Relaxed structures from a DFT study of the aqueous equilibrium [MoO3(C2H3O2)(H2O)]⁻ ⇌ [MoO3(C2H3O2)(OH)]²⁻ + H⁺; ligand, in any protonation state: acetate

They can include metastable forms and fragments. Learned potentials proposed many of the starting structures.

A dissolved species (2 C, 4 H, 1 Mo and 6 O atoms, charge -2, singlet), relaxed in B3LYP-D4 in a continuum of water:
13
pbc="F F F"
Mo 1.234 -0.73 -1.285
O -0.1 1.024 -0.143
C -0.952 1.043 0.807
C -1.245 -0.261 1.531
O -1.539 2.093 1.173
H -2.093 -0.154 2.219
H -1.446 -1.064 0.807
H -0.352 -0.56 2.104
O 1.787 -1.078 0.333
O 1.627 1.027 -2.048
O 2.325 -1.596 -2.33
O -0.334 -1.435 -1.585
H 1.089 1.692 -1.582

A dissolved species (2 C, 6 H, 1 Mo and 7 O atoms, charge -2, singlet), relaxed in B3LYP-D4 in a continuum of water:
16
pbc="F F F"
Mo 0.101 1.802 -1.044
O -0.534 -0.411 -0.563
C -0.591 -1.075 0.522
C -1.258 -2.435 0.45
O -0.109 -0.684 1.619
H -2.183 -2.378 -0.143
H -1.473 -2.832 1.45
H -0.577 -3.131 -0.068
O -1.207 2.154 0.08
O 1.765 0.687 -1.331
O -0.685 1.629 -2.591
O 0.99 3.3 -1.16
O 1.233 1.579 1.3
H 1.61 -0.25 -1.145
H 0.768 0.719 1.513
H 2.148 1.325 1.11

A dissolved species (2 C, 4 H, 1 Mo and 6 O atoms, charge -2, singlet), relaxed in B3LYP-D4 in a continuum of water:
13
pbc="F F F"
Mo 0.835 -0.793 -1.437
O -1.711 -0.539 0.888
C -0.838 0.337 1.059
C -0.953 1.315 2.216
O 0.204 0.48 0.322
H -1.949 1.277 2.675
H -0.732 2.339 1.878
H -0.199 1.051 2.976
O -0.682 -0.29 -2.163
O 0.862 -2.107 -0.277
O 1.462 -1.944 -2.91
O 2.154 0.364 -1.464
H 1.548 -1.491 -3.763

A dissolved species (2 C, 4 H, 1 Mo and 6 O atoms, charge -2, singlet), relaxed in B3LYP-D4 in a continuum of water:
13
pbc="F F F"
Mo 1.062 1.116 0.475
O -0.571 0.683 -1.081
C -1.347 -0.312 -1.311
C -1.25 -1.535 -0.418
O -2.177 -0.3 -2.251
H -1.991 -2.291 -0.703
H -1.4 -1.244 0.632
H -0.239 -1.964 -0.49
O 1.125 2.612 -0.435
O 2.484 1.666 1.713
O -0.22 0.875 1.647
O 1.829 -0.32 -0.176
H 2.695 1.012 2.398

A dissolved species (2 C, 6 H, 1 Mo and 7 O atoms, charge -2, singlet), relaxed in B3LYP-D4 in a continuum of water:
16
pbc="F F F"
Mo 0.903 1.688 0.556
O -0.202 -0.196 -0.489
C -1.18 -0.911 -0.106
C -1.661 -1.99 -1.058
O -1.743 -0.788 1.018
H -1.66 -1.621 -2.094
H -2.662 -2.349 -0.785
H -0.957 -2.838 -1.005
O 1.83 2.855 1.413
O -0.35 2.582 -0.253
O 1.85 1.648 -1.221
O 2.194 0.122 0.889
O -0.136 1.05 2.071
H 2.628 1.074 -1.163
H -0.809 0.363 1.81
H 1.954 -0.688 0.416

A dissolved species (2 C, 6 H, 1 Mo and 7 O atoms, charge -2, singlet), relaxed in B3LYP-D4 in a continuum of water:
16
pbc="F F F"
Mo 0.691 -0.378 -1.869
O 0.234 -0.961 1.814
C -0.359 0.099 1.452
C -1.167 0.857 2.492
O -0.346 0.548 0.268
H -2.159 0.38 2.571
H -1.313 1.906 2.202
H -0.689 0.798 3.481
O 1.218 -1.733 -0.548
O 2.246 0.637 -1.112
O -0.07 1.088 -2.418
O -1.062 -1.353 -1.836
O 1.407 -1.062 -3.275
H -1.776 -0.84 -2.243
H 2.231 1.573 -1.362
H 0.916 -1.559 0.383

A dissolved species with 12 outer waters (2 C, 28 H, 1 Mo and 18 O atoms, charge -2, singlet), relaxed in B3LYP-D4 in a continuum of water:
49
pbc="F F F"
Mo 0.232 -1.244 -0.256
O -0.099 1.281 0.588
C -0.294 2.287 -0.152
C -0.644 3.613 0.485
O -0.25 2.218 -1.423
H -0.358 4.45 -0.165
H -1.738 3.643 0.624
H -0.177 3.714 1.473
O 1.101 -1.177 1.265
O 0.833 -0.112 -1.68
O 0.613 -2.798 -0.924
O -1.494 -1.244 0
H 0.409 0.813 -1.684
O 2.818 -3.165 -2.588
H 2.055 -3.169 -1.969
H 2.596 -2.423 -3.199
O 1.968 -0.937 -4.017
H 1.529 -0.59 -3.201
H 2.695 -0.319 -4.186
O -2.227 3.693 3.812
H -1.991 4.327 3.119
H -2.078 2.809 3.394
O 3.515 -2.521 1.606
H 2.655 -2.055 1.516
H 3.956 -2.373 0.741
O -2.989 1.819 -1.899
H -2.041 2.073 -1.871
H -3.44 2.535 -2.371
O -2.251 -3.233 2.847
H -2.417 -3.713 3.671
H -1.654 -2.487 3.107
O 4.609 -2 -0.93
H 4.022 -2.476 -1.578
H 5.518 -2.226 -1.177
O -2.862 -0.93 -2.535
H -2.976 0.039 -2.437
H -2.407 -1.178 -1.706
O 3.562 0.606 -1.132
H 3.996 -0.272 -1.06
H 2.624 0.389 -1.305
O -0.576 -1.148 3.491
H -1.093 -0.33 3.306
H 0.078 -1.174 2.757
O -1.814 1.219 2.68
H -2.573 1.023 2.082
H -1.075 1.31 2.027
O -3.541 0.507 0.604
H -3.462 1.105 -0.167
H -2.864 -0.182 0.417

A dissolved species with 12 outer waters (2 C, 28 H, 1 Mo and 18 O atoms, charge -2, singlet), relaxed in B3LYP-D4 in a continuum of water:
49
pbc="F F F"
Mo -0.073 -0.73 -0.794
O -1.291 0.802 0.672
C -1.526 0.807 1.914
C -1.084 -0.355 2.779
O -2.16 1.759 2.469
H -0.969 -0.045 3.826
H -1.865 -1.13 2.732
H -0.152 -0.793 2.403
O 1.209 -0.389 0.346
O -0.692 0.673 -1.928
O 0.735 -1.658 -2.049
O -1.229 -1.867 -0.142
H -0.997 1.568 -1.599
O -2.855 1.754 5.087
H -2.593 1.742 4.129
H -3.472 2.496 5.164
O 3.204 -0.612 -2.698
H 2.345 -1.077 -2.562
H 3.604 -1.028 -3.476
O -2.766 3.799 0.833
H -2.541 3.049 1.454
H -2.477 4.602 1.291
O -3.873 -1.443 0.529
H -4.319 -2.274 0.309
H -2.931 -1.599 0.29
O 1.485 3.568 -0.986
H 1.685 2.927 -1.706
H 1.624 3.063 -0.151
O 2.373 -3.672 -0.855
H 1.823 -3.078 -1.406
H 2.97 -3.036 -0.407
O 3.779 -1.337 0
H 3.836 -1.089 -0.946
H 2.899 -0.978 0.254
O -1.245 3.236 -1.406
H -0.308 3.466 -1.198
H -1.762 3.458 -0.595
O 1.683 1.739 -3.086
H 0.829 1.338 -2.813
H 2.323 1 -3
O -0.571 -4.099 -2.708
H -0.533 -4.429 -1.788
H -0.157 -3.215 -2.63
O 1.748 2.095 1.365
H 2.661 2.058 1.687
H 1.557 1.183 1.042
O -0.147 -4.445 0.186
H -0.574 -3.562 0.187
H 0.793 -4.244 -0.017

A dissolved species with 12 outer waters (2 C, 30 H, 1 Mo and 19 O atoms, charge -2, singlet), relaxed in B3LYP-D4 in a continuum of water:
52
pbc="F F F"
Mo 0.144 0.712 -1.031
O -0.194 -1.48 -0.412
C -0.236 -2.073 0.719
C -0.819 -3.465 0.744
O 0.18 -1.549 1.785
H -1.875 -3.416 0.439
H -0.74 -3.913 1.741
H -0.297 -4.096 0.008
O -1.226 1.001 0.042
O 1.929 -0.254 -1.409
O -0.607 0.38 -2.558
O 0.885 2.281 -1.238
O 1.267 0.755 1.176
H 1.848 -1.212 -1.287
H 0.933 -0.115 1.539
H 2.238 0.659 1.051
O -3.411 -0.6 0.512
H -3.361 -0.679 1.492
H -2.627 -0.049 0.28
O -0.02 1.891 -4.845
H 0.797 2.32 -4.505
H -0.292 1.319 -4.096
O 3.391 0.344 -3.583
H 2.856 0.083 -2.783
H 4.314 0.28 -3.297
O 0.707 2.795 2.868
H 0.992 2.02 2.318
H 1.325 2.837 3.613
O -3.114 -0.443 3.298
H -2.416 -1.048 3.635
H -2.652 0.415 3.141
O -1.257 -2.803 -2.569
H -0.819 -2.337 -1.816
H -0.987 -3.728 -2.473
O -3.843 -2.538 -1.425
H -3.677 -1.886 -0.706
H -2.968 -2.66 -1.852
O -1.936 1.933 2.503
H -1.689 1.618 1.599
H -1.087 2.272 2.857
O 2.291 2.897 -3.55
H 2.793 2.053 -3.63
H 1.817 2.787 -2.694
O 3.866 0.56 0.237
H 3.255 0.208 -0.467
H 4.394 -0.201 0.52
O 0.638 4.413 0.536
H 0.731 3.677 -0.108
H 0.685 3.967 1.407
O -1.058 -2.161 4.123
H -0.524 -2.001 3.305
H -0.539 -1.772 4.842

A dissolved species with 12 outer waters (2 C, 30 H, 1 Mo and 19 O atoms, charge -2, singlet), relaxed in B3LYP-D4 in a continuum of water:
52
pbc="F F F"
Mo -0.677 0.374 -0.415
O -1.043 -1.77 0.333
C -0.596 -2.478 1.284
C -1.206 -3.848 1.483
O 0.301 -2.093 2.091
H -1.954 -3.768 2.29
H -0.441 -4.568 1.805
H -1.71 -4.201 0.574
O -1.881 0.729 0.834
O 0.97 -0.632 -1.027
O -1.669 -0.038 -1.798
O -0.004 1.941 -0.803
O 0.728 0.445 1.514
H 0.822 -1.539 -1.363
H 0.707 -0.503 1.818
H 1.67 0.67 1.321
O -0.777 -1.308 -4.052
H -1.159 -0.839 -3.274
H -0.151 -0.649 -4.437
O 0.599 3.659 3.101
H -0.319 3.329 2.923
H 1.039 2.925 3.557
O 0.551 -3.07 -2.428
H 1.389 -3.338 -2.835
H 0.109 -2.498 -3.107
O -1.928 2.84 2.498
H -2.414 2.518 3.272
H -1.899 2.062 1.881
O 1.736 2.221 -2.959
H 1.049 2.188 -2.256
H 2.442 1.643 -2.593
O -3.024 -0.563 2.994
H -2.615 -0.136 2.207
H -2.263 -0.803 3.564
O 3.299 0.373 -1.595
H 3.892 -0.302 -1.956
H 2.423 -0.091 -1.399
O 3.273 1.411 0.972
H 2.837 2.281 0.81
H 3.434 1.047 0.073
O 0.905 0.661 -5.054
H 1.725 0.315 -5.437
H 1.2 1.233 -4.298
O -4.241 -0.94 -1.395
H -3.32 -0.626 -1.553
H -4.565 -1.187 -2.273
O 1.697 3.659 0.548
H 1.315 3.713 1.456
H 1.052 3.107 0.05
O -0.755 -1.344 4.529
H -0.262 -0.559 4.81
H -0.292 -1.652 3.717
